Relaxed structures from a DFT study of these cases:
- bis(ethylcyclopentadienyl)ruthenium adsorbed on a full inhibitor layer of dichlorodimethylsilane (bound by SiMe2Cl2 + H* → SiC2H6Cl* + HCl; 2.8 per nm²) on amorphous SiO2 with 4.1 OH per nm²
- the reaction O-H* + Ru(EtCp)2 → O-Ru(EtCp)* + EtCpH (Ru(EtCp)2 = bis(ethylcyclopentadienyl)ruthenium) at a full inhibitor layer of dichlorodimethylsilane (bound by SiMe2Cl2 + H* → SiC2H6Cl* + HCl; 2.8 per nm²) on amorphous SiO2 with 4.1 OH per nm²
- the reaction O-[C2H6ClSi]* + Ru(EtCp)2 → O-Ru(EtCp)* + [C2H6ClSi]EtCp (Ru(EtCp)2 = bis(ethylcyclopentadienyl)ruthenium) at a full inhibitor layer of dichlorodimethylsilane (bound by SiMe2Cl2 + H* → SiC2H6Cl* + HCl; 2.8 per nm²) on amorphous SiO2 with 4.1 OH per nm²
- bis(ethylcyclopentadienyl)ruthenium adsorbed on a full inhibitor layer of dichlorodimethylsilane (bound by SiMe2Cl2 + H* → SiC2H6Cl* + HCl; 2.8 per nm²), less one molecule per cell, on amorphous SiO2 with 4.1 OH per nm²
- the reaction O-H* + Ru(EtCp)2 → O-Ru(EtCp)* + EtCpH (Ru(EtCp)2 = bis(ethylcyclopentadienyl)ruthenium) at a full inhibitor layer of dichlorodimethylsilane (bound by SiMe2Cl2 + H* → SiC2H6Cl* + HCl; 2.8 per nm²), less one molecule per cell, on amorphous SiO2 with 4.1 OH per nm²
- the reaction O-[C2H6ClSi]* + Ru(EtCp)2 → O-Ru(EtCp)* + [C2H6ClSi]EtCp (Ru(EtCp)2 = bis(ethylcyclopentadienyl)ruthenium) at a full inhibitor layer of dichlorodimethylsilane (bound by SiMe2Cl2 + H* → SiC2H6Cl* + HCl; 2.8 per nm²), less one molecule per cell, on amorphous SiO2 with 4.1 OH per nm²

They can include metastable forms and reference structures, such as a clean host or a free molecule. Learned potentials proposed many of the starting structures, and made any amorphous part.

A slab (C20Cl3H45O60RuSi32), relaxed in r2SCAN+rVV10 with the first 34 atoms held:
161
Lattice="12.0481 0 0 -0.1842 12.0409 0 0 0 32.5" pbc="T T F"
H 6.495 8.504 6
H 1.397 2.37 6.221
H 5.891 4.253 6.189
H 11.44 11.547 6.236
O 0.269 11.591 6.618
O 0.771 2.226 6.933
O 8.161 3.645 7.092
H 10.633 4.226 7.212
Si 6.606 3.958 7.436
Si 6.571 8.685 7.449
Si 0.771 0.764 7.654
O 7.192 10.182 7.744
H 2.94 4.14 7.884
Si 9.444 3.98 8.027
O 5.941 2.668 8.148
O 7.549 7.546 8.092
O 5.076 8.57 8.086
O 2.237 0.405 8.21
O 6.488 5.182 8.481
O 9.145 0.083 8.704
O 11.695 0.874 8.784
O 9.067 5.368 8.81
O 3.884 10.753 8.875
O 9.703 2.679 8.951
Si 7.654 6.183 8.968
Si 7.948 10.878 9.001
Si 3.326 0.06 9.347
Si 10.2 1.178 9.301
Si 4.285 9.267 9.312
O 8.806 9.659 9.647
O 2.968 8.441 9.835
O 6.863 11.426 10.101
O 5.329 9.28 10.562
O 2.308 11.819 10.685
Si 3.003 4.321 9.327
O 3.042 5.914 9.481
O 4.475 1.159 9.662
Si 5.354 2.518 9.66
O 4.351 3.731 9.992
O 1.754 3.685 10.141
O 7.33 6.466 10.517
Si 2.849 7.035 10.596
O 6.532 2.662 10.774
O 10.334 1.09 10.908
Si 9.195 9.506 11.22
O 1.395 6.799 11.292
O 10.64 10.136 11.472
O 11.73 3.251 11.579
O 4.116 7.055 11.625
Si 1.293 3.355 11.659
O 9.053 7.982 11.734
Si 7.102 11.486 11.722
O 9.051 3.177 11.776
Si 10.451 2.331 11.948
Si 7.714 7.086 11.95
Si 4.992 8.408 11.929
O 7.931 0.877 12.009
Si 7.603 2.449 11.972
Si 1.988 0.365 12.092
O 2.044 1.995 12.148
O 8.149 10.343 12.11
O 0.264 12.014 12.273
O 6.439 7.946 12.498
O 1.667 4.604 12.665
Si 11.412 10.766 12.745
Si 1.12 6.14 12.755
O 4.013 9.314 12.846
O 5.908 11.306 12.808
O 8.064 5.903 12.988
O 0.375 9.54 13.104
O 2.688 11.658 13.218
O 11.654 6.112 13.377
O 10.672 1.907 13.485
O 7.067 2.807 13.459
H 5.019 4.603 13.615
O 1.83 7.23 13.747
Si 3.326 10.335 13.898
O 10.445 11.34 13.913
H 9.921 3.693 14.187
Si 1.078 8.617 14.217
Si 8.576 5.589 14.485
Si 5.871 11.374 14.452
Si 10.284 0.768 14.64
O 8.662 0.99 14.738
H 1.391 1.126 14.748
O 9.264 4.142 14.734
C 4.717 4.479 14.658
H 3.665 4.77 14.726
Si 7.341 1.907 14.814
H 2.702 2.31 14.772
O 2.256 9.531 14.817
O 6.109 0.866 14.932
H 4.806 3.425 14.921
Si 11.267 6.654 14.889
O 4.426 10.849 14.933
O 9.661 6.711 14.951
O 11.896 8.136 15.164
O 6.942 10.418 15.191
Cl 5.041 7.486 15.302
C 1.905 1.862 15.364
O 7.323 5.594 15.496
H 1.16 2.622 15.606
Si 5.706 5.574 15.765
H 0.227 11.3 15.847
O 11.021 0.988 15.99
O 11.941 5.713 16.026
O 7.202 2.826 16.143
H 7.821 3.563 16.163
H 3.275 0.52 16.322
H 2.583 7.495 16.481
H 9.1 8.764 16.514
C 2.465 1.201 16.619
H 7.756 7.635 16.639
H 2.602 4.462 16.832
Si 7.025 10.001 16.785
H 1.4 10.376 16.805
C 0.651 11.178 16.84
C 8.155 8.57 17.025
H 4.689 9.212 17.243
H 2.923 1.95 17.273
H 10.876 3.84 17.27
C 1.904 7.481 17.335
C 1.461 0.404 17.383
Si 0.817 5.992 17.363
H 1.332 8.407 17.357
H 8.8 2.137 17.51
H 1.279 3.556 17.544
C 1.844 4.482 17.621
C 5.476 5.336 17.582
C 5.39 9.929 17.664
H 4.922 10.915 17.652
Cl 7.975 11.572 17.729
H 10.856 10.237 17.846
H 5.675 4.298 17.856
H 4.463 5.594 17.89
C 11.659 10.958 17.908
Ru 11.448 1.106 18.095
C 10.707 3.171 18.099
H 6.171 5.979 18.128
H 8.364 8.448 18.09
C 9.585 2.278 18.232
H 2.519 7.451 18.24
H 2.365 4.506 18.581
H 5.585 9.666 18.708
C 1.32 0.385 18.786
Cl 11.55 6.346 18.932
C 0.101 11.487 19.121
C 11.524 2.984 19.238
C 9.718 1.565 19.439
H 1.878 0.994 19.485
H 0.387 3.508 19.474
H 9.042 0.816 19.818
C 10.937 1.974 20.064
H 11.802 11.254 20.117
H 0.447 1.467 21.432
C 11.407 1.581 21.426
H 10.983 0.61 21.695
H 11.43 3.6 22.228
C 10.998 2.627 22.466
H 9.913 2.743 22.491
H 11.333 2.338 23.463

A slab (C13Cl3H35O60RuSi32), relaxed in r2SCAN+rVV10 with the first 34 atoms held:
144
Lattice="12.0481 0 0 -0.1842 12.0409 0 0 0 32.5" pbc="T T F"
H 6.495 8.504 6
H 1.397 2.37 6.221
H 5.891 4.253 6.189
H 11.44 11.547 6.236
O 0.269 11.591 6.618
O 0.771 2.226 6.933
O 8.161 3.645 7.092
H 10.633 4.226 7.212
Si 6.606 3.958 7.436
Si 6.571 8.685 7.449
Si 0.771 0.764 7.654
O 7.192 10.182 7.744
H 2.94 4.14 7.884
Si 9.444 3.98 8.027
O 5.941 2.668 8.148
O 7.549 7.546 8.092
O 5.076 8.57 8.086
O 2.237 0.405 8.21
O 6.488 5.182 8.481
O 9.145 0.083 8.704
O 11.695 0.874 8.784
O 9.067 5.368 8.81
O 3.884 10.753 8.875
O 9.703 2.679 8.951
Si 7.654 6.183 8.968
Si 7.948 10.878 9.001
Si 3.326 0.06 9.347
Si 10.2 1.178 9.301
Si 4.285 9.267 9.312
O 8.806 9.659 9.647
O 2.968 8.441 9.835
O 6.863 11.426 10.101
O 5.329 9.28 10.562
O 2.308 11.819 10.685
Si 3.022 4.306 9.332
O 3.061 5.9 9.471
O 4.48 1.158 9.667
Si 5.368 2.513 9.662
O 4.378 3.733 9.997
O 1.798 3.638 10.159
O 7.294 6.474 10.511
Si 2.865 7.027 10.581
O 6.568 2.663 10.758
O 10.332 1.069 10.902
Si 9.211 9.473 11.208
O 1.412 6.788 11.262
O 10.698 10.007 11.44
O 11.737 3.234 11.545
O 4.125 7.056 11.615
Si 1.3 3.325 11.671
O 9.02 7.958 11.725
Si 7.121 11.47 11.722
O 9.085 3.15 11.864
Si 7.661 7.102 11.945
Si 4.971 8.423 11.934
O 7.937 0.869 11.997
Si 10.495 2.29 11.952
Si 7.608 2.434 11.977
Si 1.991 0.312 12.121
O 8.194 10.348 12.095
O 1.992 1.947 12.205
O 0.294 11.868 12.293
O 6.414 7.985 12.519
O 1.652 4.589 12.66
Si 1.131 6.137 12.722
Si 11.424 10.629 12.744
O 5.948 11.289 12.836
O 3.993 9.307 12.865
O 7.944 5.933 13.008
O 0.319 9.402 13.226
O 11.641 6.198 13.254
O 2.708 11.638 13.262
O 10.788 1.785 13.441
O 7.057 2.803 13.451
H 5.095 4.961 13.56
H 9.314 3.84 13.671
O 1.892 7.172 13.734
O 10.362 11.216 13.817
Si 3.34 10.312 13.954
Si 1.121 8.508 14.304
Si 10.292 0.654 14.521
O 9.237 4.241 14.549
Si 8.504 5.689 14.503
Si 5.907 11.4 14.477
C 4.772 4.705 14.571
O 8.701 1.01 14.662
H 4.867 3.627 14.7
H 3.716 4.973 14.653
Si 7.38 1.924 14.813
Si 11.237 6.553 14.811
O 6.129 0.899 14.944
O 9.642 6.791 14.889
O 2.264 9.499 14.871
O 4.488 10.809 14.96
O 7.073 10.564 15.236
O -0.021 7.908 15.297
O 7.322 5.775 15.588
O 11.736 5.347 15.733
Cl 4.99 7.606 15.699
Si 5.707 5.653 15.85
O 11.079 0.724 15.881
H 1.897 3.516 15.884
O 7.332 2.84 16.14
H 0.635 2.303 16.192
H 8.134 3.35 16.304
H 9.488 9.137 16.415
C 1.183 3.144 16.624
H 8.167 8.002 16.713
Si 7.389 10.316 16.823
H 1.132 9.996 16.92
C 8.6 8.954 17.026
Si 0.052 4.524 17.081
H 1.749 2.79 17.487
Cl 8.523 0.01 17.639
C 5.417 5.115 17.591
H 5.196 9.469 17.566
H 5.773 4.093 17.729
Ru 11.019 0.15 17.813
H 4.351 5.151 17.827
H 0.057 8.944 17.823
H 5.316 11.222 17.76
H 1.806 0.497 17.874
Cl 10.296 3.815 17.853
C 0.823 9.716 17.928
C 5.86 10.28 17.861
H 1.679 6.118 17.969
H 2.506 8.36 18.128
H 8.908 8.876 18.07
C 0.753 5.677 18.347
H 5.942 5.767 18.291
C 0.959 0.21 18.479
H 0.059 6.491 18.567
C 0.248 10.916 18.595
C 2.039 9.173 18.686
H 2.788 9.957 18.819
H 6.131 10.157 18.912
C 0.135 1.068 19.28
H 0.979 5.162 19.283
H 0.227 2.139 19.376
C 11.185 10.962 19.512
H 1.761 8.801 19.674
H 10.57 10.117 19.788
C 11.185 0.266 19.933
H 10.405 0.634 20.582

A slab (C6Cl3H27O60Si32), relaxed in r2SCAN+rVV10 with the first 34 atoms held:
128
Lattice="12.0481 0 0 -0.1842 12.0409 0 0 0 27.5" pbc="T T F"
H 6.495 8.504 6
H 1.397 2.37 6.221
H 5.891 4.253 6.189
H 11.44 11.547 6.235
O 0.269 11.591 6.618
O 0.771 2.226 6.933
O 8.161 3.645 7.092
H 10.633 4.226 7.212
Si 6.606 3.958 7.436
Si 6.571 8.685 7.449
Si 0.771 0.764 7.654
O 7.192 10.182 7.743
H 2.94 4.14 7.884
Si 9.444 3.98 8.027
O 5.941 2.668 8.148
O 7.549 7.546 8.092
O 5.076 8.57 8.086
O 2.237 0.405 8.21
O 6.488 5.182 8.481
O 9.145 0.083 8.704
O 11.695 0.874 8.784
O 9.067 5.368 8.81
O 3.884 10.753 8.875
O 9.703 2.679 8.951
Si 7.654 6.183 8.968
Si 7.948 10.878 9
Si 3.326 0.06 9.347
Si 10.2 1.178 9.301
Si 4.285 9.267 9.312
O 8.806 9.659 9.647
O 2.968 8.441 9.835
O 6.863 11.426 10.101
O 5.329 9.28 10.562
O 2.308 11.819 10.685
Si 3.018 4.312 9.328
O 3.055 5.906 9.467
O 4.471 1.161 9.659
Si 5.357 2.514 9.659
O 4.372 3.738 9.99
O 1.792 3.651 10.156
O 7.297 6.466 10.513
Si 2.861 7.029 10.58
O 6.524 2.633 10.783
O 10.334 1.094 10.904
O 1.399 6.802 11.248
Si 9.21 9.465 11.206
O 10.698 10.006 11.433
O 11.707 3.288 11.508
O 4.118 7.054 11.616
O 9.027 3.184 11.739
Si 1.27 3.344 11.659
O 9.017 7.954 11.729
Si 7.123 11.468 11.723
Si 10.438 2.377 11.898
Si 4.971 8.419 11.936
O 7.932 0.866 12.037
Si 7.599 2.44 11.975
Si 7.669 7.079 11.953
Si 1.994 0.323 12.119
O 8.205 10.352 12.092
O 1.954 1.96 12.197
O 0.303 11.863 12.296
O 6.412 7.959 12.519
O 1.605 4.607 12.659
Si 1.097 6.162 12.706
Si 11.412 10.64 12.734
O 3.975 9.31 12.848
O 5.946 11.244 12.822
O 7.983 5.898 12.999
O 11.603 6.247 13.234
O 0.249 9.403 13.282
O 2.716 11.655 13.262
O 10.722 1.882 13.399
H 5.17 4.867 13.364
O 7.089 2.799 13.468
O 1.862 7.189 13.722
O 10.346 11.284 13.776
Si 3.337 10.315 13.95
C 4.753 4.635 14.346
H 3.695 4.903 14.318
Si 1.103 8.516 14.325
Si 10.278 0.72 14.431
H 4.836 3.56 14.51
Si 8.462 5.681 14.526
Si 5.932 11.331 14.468
O 9.138 4.209 14.736
O 8.725 1.006 14.782
Si 7.371 1.909 14.82
Si 11.209 6.576 14.8
O 6.166 0.836 14.918
O 9.61 6.783 14.904
O 2.242 9.521 14.864
H 10.054 4.185 15.043
O 4.498 10.776 14.955
O 7.086 10.461 15.193
O -0.009 7.875 15.338
O 7.188 5.797 15.501
Cl 4.733 7.518 15.512
O 11.221 0.936 15.731
H 2.252 3.715 15.697
O 11.634 5.264 15.651
Si 5.561 5.622 15.682
H 0.947 2.538 15.942
O 7.247 2.805 16.158
H 7.922 3.49 16.219
H 11.106 0.293 16.438
C 1.52 3.337 16.416
Cl 9.713 10.141 16.662
Si 7.633 10.298 16.737
Si 0.401 4.691 16.964
H 7.396 7.857 16.957
H 2.007 6.529 17.211
H 2.063 2.91 17.261
H 7.89 0.644 17.44
C 5.212 5.057 17.404
C 7.108 8.728 17.546
H 5.604 4.052 17.563
H 4.135 5.047 17.584
H 6.029 8.7 17.701
C 1.237 6.082 17.846
C 7.216 11.771 17.773
H 6.137 11.951 17.769
H 5.668 5.735 18.129
H 0.527 6.865 18.116
Cl 10.972 3.901 18.182
H 7.606 8.666 18.516
H 1.715 5.723 18.76
H 7.521 11.578 18.804

A slab (C20Cl3H45O60RuSi32), relaxed in r2SCAN+rVV10 with the first 34 atoms held:
161
Lattice="12.0481 0 0 -0.1842 12.0409 0 0 0 32.5" pbc="T T F"
H 6.495 8.504 6
H 1.397 2.37 6.221
H 5.891 4.253 6.189
H 11.44 11.547 6.236
O 0.269 11.591 6.618
O 0.771 2.226 6.933
O 8.161 3.645 7.092
H 10.633 4.226 7.212
Si 6.606 3.958 7.436
Si 6.571 8.685 7.449
Si 0.771 0.764 7.654
O 7.192 10.182 7.744
H 2.94 4.14 7.884
Si 9.444 3.98 8.027
O 5.941 2.668 8.148
O 7.549 7.546 8.092
O 5.076 8.57 8.086
O 2.237 0.405 8.21
O 6.488 5.182 8.481
O 9.145 0.083 8.704
O 11.695 0.874 8.784
O 9.067 5.368 8.81
O 3.884 10.753 8.875
O 9.703 2.679 8.951
Si 7.654 6.183 8.968
Si 7.948 10.878 9.001
Si 3.326 0.06 9.347
Si 10.2 1.178 9.301
Si 4.285 9.267 9.312
O 8.806 9.659 9.647
O 2.968 8.441 9.835
O 6.863 11.426 10.101
O 5.329 9.28 10.562
O 2.308 11.819 10.685
Si 3.021 4.309 9.331
O 3.039 5.901 9.482
O 4.473 1.162 9.664
Si 5.361 2.514 9.658
O 4.382 3.743 9.993
O 1.803 3.622 10.15
O 7.303 6.465 10.515
Si 2.851 7.032 10.591
O 6.555 2.643 10.761
O 10.34 1.083 10.902
Si 9.22 9.475 11.205
O 1.395 6.802 11.274
O 10.705 10.016 11.441
O 11.734 3.27 11.525
O 4.119 7.056 11.617
Si 1.301 3.334 11.664
O 9.031 7.961 11.714
Si 7.123 11.464 11.724
O 9.063 3.174 11.816
Si 10.48 2.341 11.91
Si 7.675 7.104 11.945
Si 4.97 8.421 11.936
O 7.95 0.862 12.013
Si 7.607 2.427 11.967
Si 2.001 0.312 12.127
O 8.203 10.349 12.093
O 1.973 1.948 12.204
O 0.31 11.852 12.318
O 6.418 7.978 12.511
O 1.662 4.599 12.644
Si 1.125 6.145 12.738
Si 11.418 10.628 12.756
O 5.951 11.27 12.832
O 3.985 9.311 12.856
O 7.995 5.951 13.014
O 11.654 6.167 13.322
O 0.243 9.387 13.307
O 2.729 11.647 13.262
O 10.74 1.859 13.416
O 7.077 2.793 13.449
H 5.285 4.881 13.401
O 1.894 7.191 13.731
H 9.34 3.825 13.767
O 10.339 11.275 13.786
Si 3.34 10.309 13.959
H 3.796 4.989 14.329
Si 1.111 8.501 14.349
C 4.839 4.671 14.375
Si 10.271 0.703 14.453
H 4.865 3.595 14.546
Si 8.511 5.718 14.527
Si 5.922 11.356 14.48
O 9.173 4.231 14.626
O 8.711 1.034 14.75
Si 7.349 1.922 14.817
O 6.137 0.864 14.93
Si 11.276 6.498 14.904
O 2.249 9.518 14.872
O 9.677 6.762 14.955
O 4.499 10.779 14.963
H 2.218 3.684 15.192
O 7.088 10.527 15.218
O 0.031 7.854 15.375
Cl 4.835 7.54 15.522
O 7.282 5.819 15.563
H 0.982 2.511 15.67
Si 5.649 5.642 15.722
O 11.176 0.911 15.767
O 11.732 5.279 15.82
C 1.666 3.278 16.042
O 7.236 2.84 16.141
H 7.895 3.539 16.202
H 11.163 0.286 16.502
Cl 9.643 9.778 16.53
H 2.383 2.783 16.703
H 9.933 3.324 16.835
H 2.385 6.39 16.84
Si 7.681 10.389 16.75
Si 0.699 4.593 16.93
H 8.586 0.676 17.278
H 6.837 8.132 17.297
C 5.313 5.065 17.448
H 8.66 6.744 17.41
H 4.36 4.534 17.483
C 1.797 5.92 17.634
H 6.898 0.407 17.722
C 6.781 9.122 17.742
C 7.704 11.987 17.685
C 10.318 3.341 17.842
H 6.091 4.375 17.776
H 5.726 9.391 17.831
H 5.258 5.908 18.14
H 1.209 6.699 18.122
C 11.627 3.83 18.196
H 11.074 7.567 18.228
H 2.501 5.52 18.366
C 9.03 6.692 18.42
H 7.222 9.076 18.74
H 8.016 11.765 18.71
C 10.316 7.125 18.856
Cl 11.512 12.004 18.874
C 9.658 2.873 19.019
H 11.32 1.178 19.121
H 8.667 2.447 19.066
H 2.354 2.853 19.207
Ru 10.109 4.988 19.247
C 11.771 3.65 19.624
H 7.319 5.802 19.551
C 8.322 6.2 19.558
C 10.562 3.05 20.118
H 1.323 4.928 20.202
C 2.037 2.891 20.252
C 10.405 6.89 20.262
H 1.686 1.894 20.521
C 0.938 3.937 20.45
C 9.169 6.316 20.707
H 2.913 3.123 20.861
H 11.254 7.112 20.892
H 10.375 2.785 21.149
H 0.645 3.974 21.503
H 8.099 3.975 21.742
H 6.819 5.185 21.822
C 8.819 5.98 22.122
C 7.773 4.881 22.257
H 9.734 5.693 22.649
H 8.455 6.888 22.619
H 7.594 4.639 23.305

A slab (C11Cl2H30O60RuSi31), relaxed in r2SCAN+rVV10 with the first 34 atoms held:
135
Lattice="12.0481 0 0 -0.1842 12.0409 0 0 0 32.5" pbc="T T F"
H 6.495 8.504 6
H 1.397 2.37 6.221
H 5.891 4.253 6.189
H 11.44 11.547 6.236
O 0.269 11.591 6.618
O 0.771 2.226 6.933
O 8.161 3.645 7.092
H 10.633 4.226 7.212
Si 6.606 3.958 7.436
Si 6.571 8.685 7.449
Si 0.771 0.764 7.654
O 7.192 10.182 7.744
H 2.94 4.14 7.884
Si 9.444 3.98 8.027
O 5.941 2.668 8.148
O 7.549 7.546 8.092
O 5.076 8.57 8.086
O 2.237 0.405 8.21
O 6.488 5.182 8.481
O 9.145 0.083 8.704
O 11.695 0.874 8.784
O 9.067 5.368 8.81
O 3.884 10.753 8.875
O 9.703 2.679 8.951
Si 7.654 6.183 8.968
Si 7.948 10.878 9.001
Si 3.326 0.06 9.347
Si 10.2 1.178 9.301
Si 4.285 9.267 9.312
O 8.806 9.659 9.647
O 2.968 8.441 9.835
O 6.863 11.426 10.101
O 5.329 9.28 10.562
O 2.308 11.819 10.685
Si 3.018 4.318 9.328
O 3.057 5.91 9.469
O 4.471 1.161 9.659
Si 5.353 2.515 9.658
O 4.372 3.741 9.99
O 1.791 3.652 10.15
O 7.299 6.46 10.514
Si 2.853 7.031 10.585
O 6.523 2.633 10.784
O 10.328 1.091 10.906
O 1.392 6.8 11.248
Si 9.212 9.468 11.206
O 10.697 10.019 11.434
O 11.715 3.285 11.502
O 4.116 7.056 11.617
O 9.029 3.198 11.729
Si 1.281 3.357 11.659
O 9.015 7.956 11.724
Si 7.124 11.47 11.721
Si 10.44 2.384 11.879
Si 7.667 7.081 11.949
Si 4.967 8.42 11.936
Si 7.599 2.448 11.973
Si 1.993 0.333 12.116
O 7.928 0.872 12.053
O 8.207 10.357 12.091
O 1.966 1.97 12.19
O 0.29 11.898 12.292
O 6.411 7.958 12.519
O 1.612 4.619 12.651
Si 1.09 6.174 12.721
Si 11.407 10.667 12.732
O 3.977 9.315 12.85
O 5.941 11.238 12.808
O 7.98 5.894 13
O 11.606 6.25 13.255
O 0.248 9.449 13.297
O 2.708 11.657 13.258
O 10.666 1.954 13.416
O 7.123 2.831 13.473
H 4.983 4.885 13.504
O 1.863 7.223 13.706
O 10.321 11.331 13.75
Si 3.327 10.316 13.949
H 9.864 4.021 14.258
Si 1.088 8.528 14.334
Si 10.274 0.752 14.434
C 4.709 4.613 14.526
Si 8.448 5.785 14.541
Si 5.922 11.337 14.45
H 3.635 4.785 14.633
H 4.9 3.55 14.668
O 8.733 1.056 14.84
Si 7.356 1.929 14.825
Si 11.203 6.562 14.847
O 9.589 6.895 14.847
O 6.159 0.848 14.874
O 9.165 4.307 14.866
O 2.238 9.531 14.869
O 4.493 10.787 14.949
O 7.083 10.482 15.186
O -0.019 7.899 15.337
O 7.193 5.855 15.528
Cl 4.741 7.551 15.531
O 11.261 0.926 15.708
O 11.551 5.289 15.72
Si 5.571 5.668 15.769
O 7.177 2.819 16.157
H 11.224 0.188 16.326
H 7.949 3.345 16.428
Cl 9.697 10.232 16.699
Si 7.612 10.321 16.734
Ru 10.253 4.355 16.915
H 7.479 7.871 16.957
H 1.437 4.317 17.135
H 7.684 0.674 17.417
H 0.459 2.013 17.526
C 5.306 5.18 17.531
C 7.146 8.73 17.54
H 5.579 4.134 17.678
H 6.069 8.654 17.689
H 2.598 3.182 17.848
H 4.256 5.307 17.802
H 6.017 11.847 17.797
C 7.107 11.764 17.776
H 9.832 1.722 17.992
C 1.669 3.725 18.024
H 5.907 5.803 18.197
C 0.535 2.752 18.327
C 9.967 2.753 18.284
C 11.247 3.401 18.482
H 7.871 3.515 18.466
C 8.933 3.702 18.508
H 7.642 8.699 18.514
C 10.979 4.769 18.82
C 9.553 4.961 18.794
H 7.454 11.611 18.8
H 1.839 4.411 18.857
H 11.717 5.538 18.986
H 9.035 5.893 18.972
H 0.754 2.194 19.247

A molecule (C9ClH15Si), relaxed in r2SCAN+rVV10:
26
C9ClH15Si
Si 0.985 -0.261 -1.328
C 0.896 -0.826 -3.096
H 0.78 -1.909 -3.161
H 0.052 -0.359 -3.608
H 1.811 -0.556 -3.625
C 1.027 1.584 -1.163
H 1.309 1.884 -0.154
H 0.043 2.005 -1.382
H 1.75 2.009 -1.861
Cl 2.783 -1.01 -0.58
C -0.422 -1.024 -0.298
C -0.532 -0.31 1.006
C 0.447 -0.452 2.124
C 0.084 0.341 3.371
C -1.643 0.475 0.958
C -2.33 0.274 -0.297
C -1.656 -0.641 -1.036
H -0.206 -2.095 -0.239
H 0.546 -1.515 2.377
H 1.445 -0.158 1.78
H 0.042 1.411 3.159
H 0.824 0.186 4.156
H -0.89 0.041 3.761
H -1.973 1.148 1.737
H -3.243 0.775 -0.588
H -1.927 -1.015 -2.012
